Relaxed structures: Hf3Rh on amorphous HfO2

The learned potential PET-MAD made the oxide and the electrode by melting and quenching. DFT then relaxed the atoms toward forces of 0.1 eV/Å.

A periodic stack of oxide and electrode (Hf87O84Rh15), relaxed in r2SCAN:
186
Lattice="10.5 0 0 0 10.5 0 0 0 25.8323" pbc="T T T"
O 6.993 1.447 0.012
Hf 8.317 5.902 0.02
O 9.912 0.704 0.12
O 1.544 6.442 0.189
Hf 3.149 2.297 0.347
Hf 6.271 3.39 0.524
Hf 5.592 0.225 0.772
O 1.557 8.983 0.807
O 4.358 9.067 0.792
Hf 5.789 7.39 0.948
O 8.106 4.083 0.987
O 7.061 9.344 1.117
O 3.934 6.564 1.159
O 9.847 5.958 1.292
O 9.641 8.793 1.283
O 4.903 2.091 1.56
Hf 0.353 0.016 1.772
O 2.455 0.747 1.832
Hf 0.25 4.206 1.764
O 2.301 3.451 1.866
Hf 0.679 7.39 1.896
O 7.448 6.696 1.96
O 0.163 2.138 2.244
O 5.621 4.445 2.318
Hf 3.58 5.073 2.442
O 5.5 0.132 2.816
O 1.509 5.625 2.805
Hf 8.15 8.755 2.76
O 8.963 0.139 2.87
O 5.431 8.055 2.93
Hf 3.764 9.503 3.027
O 7.38 2.479 3.148
O 2.032 8.272 3.208
Hf 7.417 4.754 3.285
O 9.353 4.121 3.357
Hf 2.107 1.989 3.542
O 9.713 7.663 3.624
Hf 5.418 2.093 3.686
Hf 9.269 2.008 3.786
O 0.77 0.356 3.961
O 3.684 3.372 3.98
O 4.083 6.068 4.15
O 3.592 0.785 4.288
O 7.362 6.256 4.661
O 7.464 8.785 4.684
O 0.758 2.84 4.768
O 6.159 3.844 4.866
Hf 5.691 7.614 4.916
O 3.838 8.666 4.865
Hf 2.362 7.293 5.065
O 6.066 1.19 5.393
Hf 8.999 7.299 5.544
O 8.977 1.034 5.596
Hf 4.355 4.562 5.737
O 0.883 8.361 5.904
Hf 0.197 10.341 5.911
O 2.351 5.406 6.036
O 9.948 5.657 6.136
Hf 0.701 4.099 6.338
Hf 7.322 10.367 6.297
O 5.638 9.151 6.382
O 5.009 6.457 6.526
O 2.101 0.215 6.625
Hf 4.174 0.503 6.571
O 4.246 2.63 6.598
O 9.054 9.121 6.62
Hf 6.647 2.99 6.842
O 7.838 6.934 7.371
Hf 8.878 5.087 8.011
Hf 1.981 8.78 7.97
Hf 9.253 1.981 8.099
Hf 2.941 6.022 8.109
Hf 5.953 5.517 8.19
Hf 5.074 8.471 8.286
Hf 1.521 1.349 8.397
Hf 8.574 8.566 8.645
Rh 6.605 0.768 8.65
Hf 4.109 3.098 8.653
Rh 1.262 3.97 8.893
Hf 4.013 0.29 9.729
Hf 0.419 6.636 9.839
Hf 7.059 3.36 9.921
Hf 0.495 9.609 10.449
Rh 8.235 5.784 10.506
Hf 8.523 0.677 10.744
Hf 3.067 7.934 10.714
Rh 6.088 9.09 10.661
Hf 10.013 3.586 10.858
Hf 2.776 5.01 11.088
Hf 5.721 6.384 11.13
Rh 5.969 1.301 11.352
Hf 1.813 1.759 11.551
Hf 8.473 8.323 11.616
Hf 4.308 2.836 12.523
Hf 0.748 7.245 12.68
Hf 4.457 10.061 12.803
Hf 7.622 2.619 12.886
Hf 8.683 5.521 13.063
Rh 1.991 9.493 13.19
Rh 7.212 10.348 13.302
Hf 10.062 0.275 13.354
Hf 1.478 4.098 13.611
Hf 6.286 7.764 13.896
Hf 3.364 6.801 14.021
Hf 5.875 4.878 14.153
Rh 9.166 8.277 14.245
Hf 2.439 1.33 14.628
Hf 5.551 1.682 14.977
Rh 0.165 5.94 15.018
Hf 9.569 3.094 15.153
Rh 3.608 4.026 15.263
Hf 1.06 8.617 15.593
Hf 4.535 9.337 15.709
Hf 7.823 10.119 15.84
Hf 8.1 6.413 15.861
Rh 10.442 0.532 16.032
Hf 4.977 6.233 16.736
Rh 1.294 2.828 16.89
Hf 6.905 3.709 16.895
Hf 1.474 5.66 17.184
Rh 2.955 7.999 17.201
Rh 6.678 8.227 17.211
Rh 9.361 4.46 17.345
Hf 2.339 0.386 17.539
Hf 3.961 3.1 17.612
Hf 5.766 0.721 17.859
Hf 8.995 1.806 17.984
O 5.388 4.622 18.116
O 0.094 6.455 18.668
Hf 8.376 6.564 19.053
O 7.623 8.405 19.235
O 2.062 0.873 19.457
Hf 1.146 2.704 19.527
O 5.416 10.494 19.782
O 9.761 2.234 19.912
O 4.017 3.234 19.916
O 1.661 4.617 19.885
O 6.831 5.86 20.024
Hf 6 4.146 20.156
Hf 3.86 1.154 20.402
Hf 0.856 6.422 20.574
Hf 7.006 9.584 20.719
O 9.306 6.249 20.943
O 8.973 10.404 20.898
O 2.901 6.503 21.166
O 7.605 3.604 21.355
O 0.899 8.271 21.505
O 2.954 10.099 21.489
Hf 8.646 1.829 21.618
O 2.193 2.428 21.566
Hf 2.914 4.36 21.578
O 6.839 0.951 21.814
O 4.929 4.569 21.941
O 5.261 8.515 21.9
O 0.773 5.173 22.245
Hf 3.151 8.236 22.197
O 7.973 8.53 22.246
Hf 8.677 5.054 22.416
Hf 9.986 9.387 22.354
O 4.47 1.505 22.478
O 0.524 0.605 22.919
O 9.538 3.189 22.957
Hf 2.712 0.763 23.194
O 6.958 5.891 23.15
Hf 6.463 7.892 23.407
O 2.959 4.605 23.639
O 8.541 0.918 23.719
Hf 6.144 1.3 23.694
O 2.078 7.182 23.713
Hf 5.022 4.976 24
O 3.009 9.44 23.971
O 6.243 3.294 24.217
Hf 1.131 5.453 24.236
O 9.505 5.708 24.208
O 9.738 8.878 24.234
Hf 10.318 1.961 24.398
O 4.72 7.108 24.375
O 6.438 9.843 24.392
O 1.849 1.803 24.739
O 4.386 1.09 25.036
O 7.476 7.681 25.251
Hf 8.441 9.813 25.307
O 0.392 3.764 25.543
Hf 2.861 7.955 25.458
O 6.253 5.473 25.737
O 4.222 3.933 25.757

A periodic stack of oxide and electrode (Hf87O84Rh15), relaxed in r2SCAN:
186
Lattice="10.5 0 0 0 10.5 0 0 0 25.5775" pbc="T T T"
O 6.887 9.362 0.024
Hf 7.441 4.013 0.099
O 4.05 9.841 0.217
Hf 4.667 5.99 0.437
O 6.784 5.841 0.61
O 5.378 1.571 0.727
O 2.968 7.417 0.673
Hf 3.789 3.085 0.846
O 9.217 8.13 0.918
Hf 0.814 7.784 1.159
O 1.792 3.736 1.534
O 5.373 7.599 1.506
O 7.616 2.772 1.587
Hf 7.393 7.461 1.749
O 0.786 1.067 1.822
Hf 9.253 1.536 1.941
O 4.329 4.799 1.954
Hf 3.865 8.792 2.171
O 1.907 9.292 2.255
O 7.762 0.323 2.466
O 4.141 2.458 2.732
O 0.732 6.565 2.68
Hf 6.055 1.458 2.779
O 9.758 3.362 2.762
O 4.846 10.306 2.991
O 7.806 5.979 3.144
Hf 1.132 4.006 3.47
O 7.087 8.45 3.463
Hf 1.139 0.181 3.655
O 6.442 3.285 3.845
O 10.372 9.081 3.828
O 9.689 0.95 3.932
Hf 4.546 4.204 3.925
O 3.906 8.038 4.005
Hf 8.346 4.169 4.079
O 2.698 5.031 4.321
O 1.569 2.319 4.38
Hf 8.393 9.844 4.426
Hf 10.459 7.064 4.512
O 10.234 5.006 4.599
O 2.785 0.034 4.827
O 6.511 0.634 4.751
O 5.188 5.881 4.855
Hf 6.975 6.942 5.03
Hf 4.753 9.663 5.054
O 8.796 7.855 5.247
O 4.356 2.944 5.494
O 8.203 2.827 5.745
O 7.888 5.304 5.675
Hf 3.317 6.635 5.661
O 1.262 7.061 5.945
O 6.27 8.6 6.005
Hf 2.832 1.675 6.098
Hf 6.114 2.205 6.293
O 8.834 10.331 6.364
O 4.667 0.617 6.517
O 3.702 8.46 6.51
Hf 9.606 1.681 6.727
O 0.99 1.104 6.754
O 6.238 3.967 7.46
Hf 8.237 4.5 7.574
Rh 2.875 5.343 7.986
Hf 0.513 6.593 8.067
Hf 6.296 8.205 8.085
Hf 8.98 9.499 8.318
Hf 3.015 8.409 8.433
Hf 4.458 0.487 8.581
Hf 5.366 5.488 8.702
Hf 1.384 0.7 8.813
Rh 8.508 6.77 8.891
Hf 3.256 3.106 9.195
Hf 6.204 2.701 9.336
Hf 8.877 1.758 9.598
Rh 0.6 8.658 9.595
Hf 0.353 3.994 9.683
Rh 6.944 10.274 9.853
Rh 4.806 8.226 10.22
Hf 2.697 6.033 10.503
Hf 7.938 4.81 10.682
Hf 7.534 8.007 11.079
Rh 1.045 1.665 11.234
Hf 3.833 1.361 11.349
Hf 10.448 6.639 11.444
Hf 2.468 8.923 11.641
Hf 9.811 10.114 11.679
Hf 5.309 3.913 12.072
Hf 6.989 1.206 12.173
Hf 9.454 2.772 12.382
Rh 4.984 9.77 12.368
Hf 2.184 3.758 12.466
Hf 4.994 6.847 12.673
Rh 7.659 5.877 13.001
Hf 1.622 1.048 13.796
Hf 2.156 6.555 13.768
Rh 0.971 9.13 13.852
Hf 9.332 7.866 13.988
Hf 6.765 9.102 13.98
Hf 4.665 1.66 14.127
Hf 10.093 5.01 14.212
Hf 8.996 0.51 14.701
Hf 7.314 3.235 14.811
Rh 4.837 4.577 14.775
Hf 3.81 9.022 14.77
Rh 10.305 2.664 15.186
Hf 6.779 6.458 15.279
Hf 2.351 3.572 15.503
Rh 3.271 0.832 16.198
Rh 1.331 5.752 16.296
Hf 6.215 0.301 16.352
Hf 1.192 8.325 16.393
Hf 3.995 6.314 16.559
Rh 9.206 6.378 16.871
Hf 4.967 2.875 16.962
Hf 0.79 0.922 17.06
Rh 6.009 8.194 17.087
Hf 8.68 9.014 17.086
Hf 10.377 3.922 17.652
Hf 7.327 4.683 17.668
Hf 8.33 1.702 17.758
Hf 3.848 9.368 17.925
O 2.08 8.245 18.368
O 3.885 6.058 18.702
O 1.479 0.55 19.025
O 4.393 2.831 18.995
Hf 1.913 6.195 19.003
O 7.222 3.166 19.129
O 1.389 4.056 19.233
O 8.885 8.778 19.259
Hf 2.482 2.274 19.384
Hf 8.992 6.709 19.377
Hf 5.488 7.02 19.466
Hf 0.546 9.265 19.473
O 7.936 0.834 19.665
O 9.483 4.488 19.651
O 7.105 5.696 19.721
Hf 5.907 1.574 19.751
O 4.353 8.638 19.881
O 0.351 7.174 19.974
Hf 7.807 4.138 20.946
Hf 7.976 9.8 20.9
O 3.679 1.206 20.985
O 2.073 9.304 20.966
O 2.057 5.531 21.052
O 6.971 7.953 21.145
O 6.014 10.492 21.06
Hf 0.434 4.25 21.18
O 1.559 2.573 21.345
O 10.037 9.845 21.25
O 6.405 2.723 21.439
Hf 4.15 9.774 21.472
O 4.61 6.413 21.566
O 9.262 5.657 21.777
O 9.281 2.987 22.005
Hf 0.974 9.375 22.611
O 3.723 3.698 22.712
O 6.721 5.012 22.671
Hf 3.027 5.698 22.744
Hf 6.153 7.052 22.748
Hf 2.774 1.824 22.789
O 2.165 7.559 23.092
O 8.216 10.492 23.109
Hf 5.645 3.277 23.172
O 0.911 4.785 23.239
O 2.873 10.216 23.194
O 0.649 0.871 23.333
O 5.086 8.992 23.258
O 4.836 1.431 23.466
O 10.031 8.225 23.479
Hf 9.199 1.775 23.572
Hf 9.602 6.252 23.641
O 7.804 7.283 23.974
O 4.534 6.723 24.119
O 7.394 2.537 24.221
Hf 3.313 8.482 24.45
Hf 8.623 9.159 24.701
Hf 5.563 0.19 24.903
O 9.106 4.773 24.931
O 2.587 2.058 24.985
O 10.392 2.584 25.139
O 2.955 4.843 25.082
O 1.34 9.284 25.104
O 5.368 4.004 25.183
Hf 0.98 4.393 25.318
Hf 1.071 0.769 25.436
O 0.523 6.348 25.36
O 9.436 0.385 25.54

A periodic stack of oxide and electrode (Hf87O84Rh15), relaxed in r2SCAN:
186
Lattice="10.5 0 0 0 10.5 0 0 0 25.3346" pbc="T T T"
Hf 5.552 1.532 0.049
Hf 8.235 4.524 0.284
Hf 8.618 9.046 0.317
Hf 5.733 6.698 0.438
O 1.755 0.032 0.781
O 4.64 3.068 0.872
O 2.034 7.778 0.885
O 4.342 0.14 0.979
O 6.826 8.466 1.015
O 1.742 5.185 1.105
O 9.924 7.699 1.128
O 6.818 0.71 1.355
O 4.233 5.446 1.419
O 9.631 4.857 1.672
O 7.018 5.559 1.651
O 4.403 8.05 1.651
O 10.405 1.951 1.826
O 2.447 2.565 2.02
O 7.87 3.131 2.011
O 9.021 9.859 2.144
Hf 2.905 6.696 2.328
Hf 0.743 3.822 2.392
Hf 5.682 9.665 2.443
Hf 8.478 1.335 2.68
Hf 4.162 3.675 2.698
Hf 2.406 0.622 2.757
Hf 10.14 8.223 3.05
Hf 8.113 4.791 3.342
O 1.038 9.745 3.424
O 1.255 6.988 3.46
O 3.872 9.928 3.539
O 2.501 4.563 3.604
O 8.94 6.7 3.687
O 5.737 4.363 3.837
O 6.731 0.68 3.886
O 10.094 4.076 4.015
O 4.317 2.21 4.057
O 3.891 6.772 4.245
O 6.087 8.672 4.226
O 1.686 1.58 4.444
O 9.431 1.177 4.506
O 7.867 3.205 4.734
O 9.224 9.084 4.834
Hf 6.061 2.388 5.221
Hf 2.001 5.981 5.218
Hf 4.023 8.682 5.345
Hf 0.443 10.476 5.284
Hf 5.324 5.648 5.42
O 7.336 5.821 5.497
Hf 7.231 9.85 5.481
Hf 2.814 2.857 5.608
Hf 9.703 2.94 5.734
Hf 8.834 7.167 5.747
O 0.351 6.934 5.928
O 2.474 9.884 6.038
O 1.083 4.022 6.165
O 3.576 4.81 6.153
O 7.051 1.104 6.488
O 4.432 1.957 6.584
O 0.287 1.389 6.748
O 5.927 3.979 6.655
O 4.998 7.18 6.72
O 7.53 8.322 6.89
Hf 1.532 8.283 7.298
Hf 0.2 5.501 7.636
Hf 3.517 0.414 7.729
Hf 7.506 5.001 7.657
Hf 3.405 6.315 8.072
Hf 1.29 2.736 8.208
Hf 5.693 8.57 8.212
Hf 4.437 3.447 8.418
Rh 9.194 3.382 8.391
Hf 10.472 0.122 8.498
Hf 7.078 1.472 8.589
Hf 8.79 7.801 8.762
Rh 0.678 7.213 9.643
Rh 8.012 9.946 9.707
Rh 5.003 0.18 9.889
Rh 7.06 6.287 9.919
Rh 7.075 3.515 10.218
Hf 2.995 8.596 10.255
Hf 2.217 4.332 10.481
Hf 9.629 5.138 10.504
Hf 2.228 1.139 10.648
Hf 9.81 2.09 10.698
Hf 4.75 5.687 10.882
Hf 10.454 9.517 11.225
Hf 4.937 2.515 11.371
Hf 5.779 8.543 11.411
Hf 7.469 0.457 11.884
Hf 8.459 7.375 11.955
Hf 1.232 6.779 12.461
Hf 7.876 3.64 12.684
Hf 0.408 4.017 12.853
Rh 3.45 4.876 13.046
Rh 6.421 5.891 13.121
Hf 4.686 0.063 13.517
Hf 1.957 9.508 13.517
Hf 9.869 1.225 13.625
Hf 2.51 2.309 13.641
Rh 9.819 8.976 13.712
Hf 4.31 7.324 13.848
Rh 6.982 1.316 14.201
Hf 7.145 8.867 14.316
Hf 5.317 3.333 14.398
Hf 9.42 5.88 14.5
Hf 1.998 5.664 15.311
Hf 0.448 3.296 15.734
Rh 3.461 1.096 15.817
Hf 8.057 3.04 15.884
Hf 6.613 5.889 15.861
Rh 8.752 0.09 16.047
Hf 0.302 8.074 15.979
Hf 0.974 0.444 16.16
Hf 3.176 8.889 16.517
Rh 5.623 8.358 16.561
Hf 5.788 0.691 16.785
Hf 3.663 3.518 16.935
Rh 4.13 6.083 17.021
Hf 9.335 5.482 17.341
Hf 8.002 8.396 17.352
Rh 6.235 3.614 17.549
O 0.977 0.808 18.294
Hf 9.195 1.287 18.306
O 10.091 7.61 18.312
O 2.973 9.381 18.73
O 4.992 0.485 18.769
Hf 0.871 9.267 18.843
O 3.051 3.186 18.87
Hf 6.629 6.021 18.942
Hf 3.017 1.12 19.012
O 7.129 8.2 19.349
O 8.727 5.471 19.439
Hf 5.003 8.789 19.396
O 7.621 0.794 19.524
O 6.687 3.861 19.679
Hf 3.482 5.128 19.67
O 4.868 6.761 19.798
O 9.68 2.589 19.89
O 9.842 10.248 19.91
Hf 6.007 1.867 20.003
O 1.693 5.635 20.081
Hf 10.457 6.542 20.174
O 1.136 8.217 20.655
O 1.858 0.416 20.81
Hf 8.408 3.953 20.844
Hf 8.031 9.464 20.827
O 4.096 1.647 20.908
O 6.029 10.027 20.948
O 9.104 7.74 21.206
Hf 10.467 1.295 21.296
O 4.395 4.44 21.344
O 3.911 8.74 21.465
O 1.389 2.921 21.839
O 9.913 5.298 21.785
O 6.861 2.583 21.886
O 8.801 0.355 22.141
O 7.25 5.253 22.065
Hf 2.114 9.225 22.073
O 9.367 2.832 22.344
Hf 2.886 1.779 22.54
O 7.142 8.387 22.649
Hf 5.639 4.167 22.778
Hf 5.396 9.398 22.809
Hf 8.449 6.76 22.902
O 0.984 0.644 23.164
Hf 0.356 4.032 23.3
Hf 8.129 1.693 23.534
O 3.53 10.427 23.47
O 4.261 2.777 23.674
O 6.353 0.492 23.796
O 1.827 8.3 23.829
O 1.81 5.41 23.876
O 9.594 8.055 24.064
O 4.785 5.335 24.269
O 9.696 5.483 24.319
O 4.813 8.2 24.396
O 1.763 2.832 24.503
O 6.939 3.095 24.572
O 7.305 6.209 24.583
O 9.63 2.925 24.707
O 9.149 0.381 24.892
Hf 0.674 6.94 24.908
Hf 3.203 4.34 25.055
Hf 0.486 1.313 25.208
Hf 3.226 9.147 25.302
